Relaxed structures: amorphous Zn61Ga32Ge7 oxide

A learned potential made each cell by melting and quenching, and DFT then relaxed it at 0 K.

A cell of the glass, with its volume free (Ga14Ge3O54Zn27), relaxed in r2SCAN+rVV10:
98
Lattice="10.622 0 0 0 10.622 0 0 0 10.622" pbc="T T T"
O 5.159 9.139 0.083
Zn 9.455 10.49 0.286
O 8.947 1.759 0.535
Zn 0.722 8.269 0.582
O 5.036 5.996 0.678
O 7.838 9.406 0.678
O 7.139 4.148 0.941
Ga 6.08 2.586 0.978
Ga 3.646 4.817 1.124
O 2.524 7.724 1.087
O 0.565 10.199 1.122
O 3.75 0.005 1.611
Ga 1.938 0.822 1.647
O 4.493 3.264 1.641
Zn 9.201 4.108 1.611
O 1.368 2.552 1.755
Zn 6.519 5.818 2.012
O 8.124 6.816 2.109
O 6.485 1.484 2.41
Zn 1.561 6.44 2.385
Zn 8.396 1.215 2.498
Ga 7.872 8.628 2.548
Zn 2.958 9.03 2.547
Zn 5.478 10.503 2.452
O 10.603 5.085 2.581
O 0.087 7.778 2.553
O 2.925 5.04 2.841
O 8.897 10.118 3.028
Zn 0.16 9.685 3.087
O 9.146 2.813 3.243
O 6.131 8.933 3.246
Zn 1.31 3.712 3.291
Zn 4.747 3.776 3.446
Ga 9.6 6.501 3.437
O 1.951 10.584 3.432
O 5.656 5.532 3.713
O 2.646 7.614 3.813
Zn 3.937 6.297 4.208
O 8.371 7.871 4.437
O 8.484 5.247 4.509
Ge 8.707 3.528 4.753
Zn 6.967 6.392 4.872
O 4.448 2.777 4.989
O 0.229 6.419 5.099
O 0.324 9.304 5.088
O 1.703 3.467 5.155
Ga 1.453 7.789 5.231
Zn 6.432 9.148 5.192
Zn 1.982 10.568 5.379
Ga 5.821 1.77 5.631
O 7.256 2.973 5.574
Ga 9.206 9.101 5.574
O 5.235 10.587 5.701
Ga 3.263 3.818 6.023
O 3.767 5.593 5.989
O 7.991 10.407 5.979
O 9.858 3.582 6.102
O 2.678 8.721 6.243
O 6.253 7.42 6.355
Ga 10.205 5.447 6.527
Zn 0.777 2.534 6.633
O 1.524 0.873 6.919
O 9.405 8.104 7.156
Zn 5.008 6.186 7.352
O 5.774 1.775 7.477
Zn 7.495 3.827 7.497
O 8.631 5.464 7.584
Zn 7.737 7.211 7.635
Ga 5.418 10.593 7.593
Zn 8.327 0.476 7.764
O 3.146 3.555 7.851
O 0.759 5.729 7.908
Ga 2.926 8.623 8.021
O 8.294 2.326 8.421
O 5.895 4.645 8.359
Zn 2.506 5.309 8.546
O 6.87 9.836 8.526
O 3.954 10.12 8.55
O 3.691 7.031 8.637
Ga 10.303 8.7 8.619
Zn 4.782 2.949 8.67
Zn 1.256 0.519 8.799
O 9.763 10.456 8.948
O 0.439 2.437 9.025
O 1.451 9.08 8.983
Zn 10.021 5.805 9.321
O 6.967 7.22 9.449
Ge 9.445 2.64 9.698
Zn 6.527 5.371 10.042
O 9.994 7.567 10.029
Ge 6.761 8.872 10.022
O 5.346 1.693 10.136
O 2.449 1.092 10.301
O 9.528 4.29 10.321
Ga 4.131 0.245 10.352
O 2.427 4.745 10.416
Zn 1.718 2.973 10.453
Zn 4.026 7.502 10.547

A cell of the glass, with its volume free (Ga14Ge3O54Zn27), relaxed in r2SCAN+rVV10:
98
Lattice="10.7355 0 0 0 10.7355 0 0 0 10.7355" pbc="T T T"
O 7.962 6.566 -0.001
O 9.148 3.185 0.18
Ga 10.727 2.321 0.503
Zn 7.364 2.665 0.632
Zn 9.625 7.878 0.631
Zn 6.876 10.305 0.715
Ga 6.516 5.803 0.812
O 2.196 6.912 0.824
O 2.945 10.106 0.806
O 1.164 3.657 1.059
Ga 1.805 8.69 1.193
Zn 3.772 6.067 1.425
Zn 0.757 5.497 1.458
O 5.507 7.172 1.583
O 7.488 1.061 1.73
O 6.705 4.227 1.675
O 0.068 1.075 1.912
Zn 1.877 0.471 2.029
O 5.51 9.925 2.409
O 9.438 8.281 2.47
Zn 2.227 3.331 2.599
O 3.578 4.705 2.727
Zn 5.336 3.838 2.927
O 1.507 9.335 2.922
Ge 5.395 8.279 2.962
O 2.986 1.587 3.12
Zn 4.581 0.595 3.342
O 0.498 6.047 3.285
Ga 7.468 1.448 3.496
Zn 10.518 1.923 3.614
O 3.863 7.642 3.598
Zn 10.404 9.558 3.594
Ga 9.659 6.902 3.699
O 8.408 5.558 3.827
O 8.784 2.701 3.858
O 5.754 2.16 3.96
O 6.675 7.977 4.104
O 1.108 3.165 4.271
Zn 3.74 5.789 4.458
Zn 2.702 8.956 4.451
Zn 6.743 6.108 4.559
O 5.395 4.798 4.684
O 10.67 0.305 4.808
O 7.52 0.258 4.918
Zn 0.915 4.975 4.883
Ga 8.797 4.133 4.996
Zn 2.486 1.979 5.085
O 9.67 8.218 5.097
O 3.889 10.493 5.116
Zn 7.95 9.097 5.18
Ga 5.486 3.103 5.715
O 2.43 5.658 5.841
Zn 5.651 10.65 5.849
O 3.711 3.049 6.041
O 10.014 5.149 5.975
O 7.335 3.638 6.104
O 1.868 8.741 6.227
Ge 10.675 0.825 6.517
Zn 7.86 1.603 6.543
O 6.977 6.411 6.498
O 4.296 7.561 6.593
O 9.609 2.169 6.708
O 6.664 9.244 6.713
O 1.643 1.22 6.794
Zn 10.565 8.579 6.822
O 5.994 1.509 6.947
Zn 2.862 10.301 6.89
Ga 2.477 7.108 7.034
Ge 5.933 7.713 7.083
Zn 3.158 4.319 7.393
Ga 7.031 4.843 7.531
Ga 9.703 6.117 7.529
O 10.225 10.276 7.638
O 0.617 7.026 7.838
O 5.316 4.513 7.952
O 8.886 7.728 7.958
O 8.612 4.904 8.421
O 3.552 0.29 8.532
O 2.73 5.938 8.557
Zn 5.495 1.016 8.79
Zn 2.089 1.653 8.849
O 6.061 7.511 8.85
O 3.113 3.217 9.065
Zn 4.315 6.752 9.341
O 3.052 8.273 9.332
Ga 7.792 7.972 9.39
Ga 4.77 3.742 9.592
Zn 10.268 10.264 9.65
Ga 1.399 7.08 9.653
O 0.511 1.211 9.841
Ga 3.831 9.826 9.949
O 5.979 2.455 10.012
O 5.641 10.185 10.002
Zn 9.206 4.934 10.267
O 8.46 9.38 10.407
O 10.64 6.187 10.54
O 0.529 8.749 10.53
O 4.899 5.344 10.602

A cell of the glass, with its volume free (Ga14Ge3O54Zn27), relaxed in r2SCAN+rVV10:
98
Lattice="10.7259 0 0 0 10.7259 0 0 0 10.7259" pbc="T T T"
O 4.892 6.871 0.005
Zn 5.052 1.013 0.129
Zn 6.727 6.407 0.166
Zn 4.739 8.778 0.172
O 1.77 6.032 0.494
Zn 2.392 0.099 0.552
Ga 0.018 2.171 0.577
O 8.469 7.212 0.806
O 2.838 8.95 0.842
O 6.649 1.739 1.08
Zn 5.545 3.438 1.211
Zn 8.971 4.978 1.205
O 7.049 4.8 1.286
Ga 10.363 9.866 1.331
O 0.674 0.638 1.351
O 3.677 1.21 1.454
Zn 3.868 6.195 1.529
O 5.728 9.601 1.768
O 9.769 3.103 1.911
Zn 7.259 0.176 2.067
O 8.712 9.707 2.108
Ga 1.131 5.799 2.273
O 4.469 4.487 2.387
Ga 9.289 7.73 2.427
O 10.083 5.886 2.554
O 0.277 8.591 2.585
Zn 2.197 8.671 2.725
Zn 6.261 5.551 2.916
O 1.452 4.045 3.015
O 2.488 6.733 3.04
O 5.122 7.071 2.962
Zn 4.398 0.808 3.141
Ge 5.209 8.762 3.201
Ge 10.644 3.276 3.417
O 6.344 0.97 3.748
Zn 3.323 3.761 3.716
O 3.693 9.61 3.71
O 8.163 7.105 3.751
O 0.114 1.705 4.234
Zn 6.807 2.724 4.429
O 6.765 4.62 4.499
O 3.585 1.966 4.552
O 6.227 9.111 4.6
O 9.791 3.977 4.826
Zn 8.568 5.456 4.809
Zn 1.823 1.275 4.943
Zn 2.684 6.601 4.994
Ga 7.621 8.053 5.206
Ga 7.027 0.115 5.352
O 3.284 4.742 5.432
O 8.178 1.67 5.565
Zn 5.214 4.817 5.828
O 0.96 6.783 5.891
O 3.906 7.681 5.949
Zn 4.099 9.523 5.899
O 8.33 9.568 5.945
Ga 9.939 2.38 5.953
O 5.717 2.915 6.176
O 7.776 6.584 6.298
O 2.739 0.216 6.379
Ga 4.303 1.678 6.38
O 5.471 0.165 6.48
O 1.044 2.306 6.636
Zn 2.222 3.915 6.861
Zn 7.231 2.486 7.275
Zn 9.51 9.121 7.416
O 10.49 0.094 7.592
Ge 1.015 6.813 7.597
Ga 1.527 0.728 7.706
O 9.303 2.86 7.675
O 5.22 5.627 7.659
O 3.574 2.769 7.764
Ga 6.746 6.73 7.813
Zn 4.065 7.368 7.844
O 5.84 8.327 7.875
O 1.32 5.115 8.195
O 10.199 7.44 8.19
O 7.434 0.874 8.418
Ga 9.292 1.105 8.539
O 2.277 7.656 8.552
Ga 6.588 9.9 8.576
Zn 5.115 3.967 8.665
Zn 8.741 4.531 8.815
O 7.048 3.61 8.924
O 8.28 9.194 8.995
O 7.844 6.338 9.203
O 2.131 0.656 9.398
Zn 2.967 2.374 9.691
O 5.231 10.237 9.755
Ga 9.138 7.774 9.86
Ga 0.988 4.836 10.018
Zn 7.478 2.265 10.215
O 9.917 4.902 10.241
O 9.343 1.581 10.291
O 4.668 3.009 10.256
Zn 1.655 7.965 10.397
O 1.384 3.133 10.536
O 10.622 8.778 10.546

A cell of the glass, with its volume free (Ga14Ge3O53Zn26), relaxed in r2SCAN+rVV10:
96
Lattice="10.5672 0 0 0 10.5672 0 0 0 10.5672" pbc="T T T"
O 3.05 0.546 0.237
Zn 8.136 4.774 0.163
Ga 7.627 1.663 0.469
Ga 6.963 9.034 0.458
O 3.804 7.106 0.612
O 10.48 8.779 0.623
Zn 5.334 5.959 0.653
O 8.084 10.491 0.812
O 5.251 9.454 0.855
O 1.361 6.055 1.015
Zn 4.793 0.77 1.121
O 4.739 4.117 1.234
Ge 1.113 4.271 1.212
Ga 9.717 7.21 1.16
O 0.591 1.097 1.552
O 7.027 5.631 1.655
O 10.037 4.071 1.75
O 7.967 8.051 1.779
Ga 2.591 7.226 1.99
Ga 0.415 9.896 1.985
O 7.609 2.321 2.19
Zn 6.521 3.878 2.378
O 2.023 8.975 2.384
O 2.031 3.622 2.601
Zn 3.912 3.181 2.712
Zn 8.156 9.809 2.708
O 9.781 6.48 2.829
O 4.386 1.283 2.956
Ga 7.858 6.533 3.096
Zn 0.89 2.112 3.195
Zn 3.079 10.376 3.197
O 9.846 10.321 3.478
Ga 9.825 4.703 3.6
Zn 8.655 1.787 3.715
O 2.884 6.604 3.692
O 6.562 9.871 3.792
O 5.336 3.886 3.952
O 7.993 4.821 4.023
O 1.566 0.626 4.304
O 10.113 2.94 4.31
Zn 4.426 5.488 4.36
O 5.46 7.222 4.434
Ga 5.437 0.769 4.508
O 8.102 7.65 4.602
Zn 3.738 8.116 4.799
O 4.074 9.928 4.818
Ge 6.592 8.479 4.902
O 7.137 1.642 4.956
Zn 1.381 6.764 5.001
Zn 6.952 3.625 5.131
O 0.258 8.35 5.077
Ge 0.329 10.087 5.16
O 0.009 5.466 5.284
Zn 2.752 1.113 5.944
O 4.56 1.602 5.949
O 3.719 4.787 6.013
O 9.667 0.407 6.11
Zn 0.103 3.751 6.143
Zn 9.423 7.277 6.103
Zn 7.742 0.367 6.424
O 2.704 7.537 6.355
O 6.744 9.233 6.459
Zn 4.692 3.311 6.724
O 1.457 10.379 6.704
O 1.532 2.548 6.918
O 6.677 3.87 7.088
Ga 3.504 6.118 7.227
O 9.542 2.795 7.393
O 8.171 6.285 7.409
Ga 0.177 1.291 7.468
Zn 2.691 9.132 7.532
O 5.195 6.768 7.599
Ga 6.558 5.573 7.902
O 9.906 8.315 7.914
O 7.081 1.133 8.028
Zn 5.799 8.602 8.042
Ga 7.894 2.76 8.158
O 4.368 9.827 8.363
Zn 5.172 1.022 8.513
O 4.13 2.764 8.529
Zn 2.306 3.493 8.461
O 2.468 5.397 8.531
Ga 8.693 7.347 8.831
O 0.414 0.668 9.195
O 2.136 8.484 9.313
Zn 0.336 9.262 9.257
O 7.138 8.197 9.411
O 6.309 5.061 9.663
Zn 2.256 6.666 9.871
O 8.308 3.017 9.956
Zn 5.076 3.462 10.043
O 9.288 6.266 10.222
Zn 3.685 9.282 10.25
O 1.527 3.288 10.348
O 5.868 1.679 10.412
Ga 1.479 1.391 10.532

A cell of the glass, with its volume free (Ga14Ge3O54Zn27), relaxed in r2SCAN+rVV10:
98
Lattice="10.6469 0 0 0 10.6469 0 0 0 10.6469" pbc="T T T"
O 4.239 2.982 0.047
O 4.854 6.098 0.09
Zn 10.547 4.232 0.368
O 7.104 4.536 0.526
O 2.762 9.512 0.594
O 0.304 0.688 0.823
Zn 6.721 6.434 0.796
O 9.32 2.735 0.963
Ga 4.489 10.179 0.971
O 0.129 8.399 1.128
Zn 8.809 8.857 1.201
Ga 1.212 9.909 1.476
O 6.676 1.529 1.558
Ga 7.556 3.134 1.596
Ga 3.689 2.639 1.701
Zn 4.196 5.715 1.966
O 3.923 0.853 2.14
O 1.888 2.949 2.118
Zn 0.662 6.829 2.08
Zn 0.16 2.065 2.163
O 0.053 4.938 2.216
O 5.885 9.618 2.25
O 2.457 6.178 2.523
O 8.652 10.191 2.526
Ge 7.08 0.294 2.712
O 5.738 6.714 2.687
O 4.307 3.925 2.935
Ga 1.749 4.553 3.049
O 7.607 3.775 3.332
O 1.297 9.964 3.337
Zn 9.287 4.852 3.439
O 8.388 6.642 3.493
Ga 5.435 8.326 3.539
Zn 3.123 0.099 3.758
Zn 6.673 5.474 3.935
Zn 10.078 10.448 3.948
O 10.21 1.733 3.977
O 0.394 7.067 4.136
O 3.773 8.909 4.215
O 7.06 0.819 4.39
Zn 1.873 8.287 4.488
Zn 8.401 2.413 4.668
Zn 3.762 3.265 4.675
Ge 9.405 7.421 4.71
O 1.86 4.021 4.811
O 9.162 9.114 4.933
O 2.917 1.451 5.104
Zn 1.049 2.137 5.159
O 9.547 4.222 5.215
O 6.19 8.553 5.235
O 6.445 5.594 5.817
Zn 7.634 10.104 5.796
O 3.295 6.899 5.988
Zn 0.516 4.574 6.148
Ga 4.526 8.315 6.185
O 4.687 3.537 6.307
O 8.933 6.859 6.324
O 1.21 8.867 6.327
O 9.213 0.489 6.408
O 7.683 2.834 6.532
Zn 8.173 4.85 6.468
Zn 7.03 7.332 6.73
Zn 3.695 0.895 6.771
Zn 4.615 5.488 6.846
O 0.416 2.65 7.005
Ge 6.031 2.833 7.203
Ga 1.991 7.461 7.192
Zn 10.445 9.835 7.23
O 4.091 9.69 7.264
O 5.599 1.177 7.4
Ga 9.282 1.938 7.509
O 0.992 5.884 7.483
O 5.307 7.223 7.699
O 7.365 9.159 7.695
Zn 9.807 6.548 8.153
O 8.944 4.931 8.262
Zn 5.801 10.148 8.324
O 2.788 1.025 8.487
Ga 1.253 1.93 8.603
O 6.09 3.969 8.565
O 3.482 5.076 8.573
O 10.549 0.665 8.743
O 10.041 8.387 8.667
O 2.463 7.969 8.939
Ga 1.729 5.034 9.049
O 8.471 2.195 9.133
Zn 3.005 9.89 9.135
Ga 8.3 8.848 9.254
Zn 4.429 7.496 9.413
Zn 7.887 4.019 9.493
O 1.093 3.408 9.661
Ga 4.745 4.428 9.799
Zn 0.802 7.862 10.011
O 5.001 9.51 9.972
Ga 9.457 1.077 10.323
O 0.697 5.937 10.297
O 8.368 10.247 10.42
O 7.953 7.6 10.626

A cell of the glass, with its volume free (Ga14Ge3O54Zn27), relaxed in r2SCAN+rVV10:
98
Lattice="10.5664 0 0 0 10.5664 0 0 0 10.5664" pbc="T T T"
Ga 2.206 9.721 0.082
Ga 3.038 6.651 0.344
Zn 3.45 2.585 0.383
O 8.664 8.93 0.457
Zn 10.275 5.548 0.58
O 2.328 0.905 0.683
Ga 6.814 2.805 0.684
Ga 6.957 6.006 0.914
O 5.149 2.03 1.046
Ga 5.279 0.192 1.455
O 8.698 6.053 1.518
O 10.041 0.491 1.607
O 2.763 3.979 1.574
O 6.227 7.728 1.677
O 1.496 8.841 1.724
Ge 7.566 8.819 1.842
Zn 10.193 9.107 1.838
Ga 1.145 1.197 2.062
O 0.386 2.933 2.05
O 3.419 6.689 2.206
O 6.966 10.421 2.302
Zn 9.24 2.177 2.45
O 7.469 2.737 2.397
Zn 4.317 4.602 2.373
O 6.05 5.311 2.5
O 0.629 5.936 2.482
Ga 1.42 4.237 2.804
Ga 1.802 7.355 2.853
O 4.189 10.516 2.899
O 8.752 8.422 3.119
Zn 5.152 7.036 3.264
Zn 9.38 6.208 3.373
Zn 6.978 4.056 3.709
O 1.77 0.934 3.767
Zn 4.23 1.63 3.835
Zn 7.593 0.616 3.998
O 4.305 3.491 3.989
Zn 2.755 9.794 4.048
O 9.251 1.551 4.335
O 1.711 8.226 4.424
O 8.662 4.656 4.502
O 1.537 4.514 4.592
O 5.84 8.081 4.727
O 5.889 1.182 4.88
O 4.439 5.945 4.985
Zn 7.876 8.1 5.043
Zn 0.375 0.826 5.064
O 9.556 7.008 5.3
Zn 5.475 9.868 5.341
Ge 4.61 4.295 5.625
O 7.605 9.904 5.592
Zn 9.283 3 5.688
O 6.339 3.772 5.695
O 3.605 10.117 5.79
Zn 0.489 8.052 5.932
Ge 1.686 3.718 6.114
Ga 8.485 5.64 6.12
O 0.589 2.388 6.314
Ga 5.358 6.955 6.33
Ga 6.441 2.051 6.425
O 3.375 3.123 6.386
O 10.458 10.082 6.472
O 7.179 6.773 6.65
Ga 8.681 10.499 6.94
O 8.199 1.765 6.989
O 9.016 4.29 7.247
O 4.792 5.201 7.345
Ga 3.228 9.16 7.319
O 1.526 4.917 7.401
O 1.758 8.016 7.423
O 4.812 8.233 7.594
O 5.506 1.553 7.899
Zn 3.608 1.675 7.959
Zn 0.824 0.163 8.113
Zn 10.379 5.227 8.297
O 9.767 7.069 8.434
O 2.739 0.011 8.452
Zn 3.124 4.842 8.514
O 8.117 9.881 8.571
Zn 8.843 2.82 8.757
Zn 5.856 5.326 8.961
Ga 0.809 7.756 9.003
Zn 6.566 0.5 9.134
O 10.32 1.438 9.053
Zn 8.226 7.99 9.144
O 2.773 2.97 9.194
Zn 5.23 8.28 9.593
Zn 0.949 2.789 9.702
O 6.689 6.965 9.738
O 0.585 9.44 9.73
O 10.127 4.096 9.869
O 4.123 5.541 9.999
O 7.796 1.744 10.096
O 1.291 6.438 10.248
O 3.35 8.35 10.208
Zn 9.278 0.226 10.252
O 6.785 4.425 10.408
O 5.575 10.015 10.388
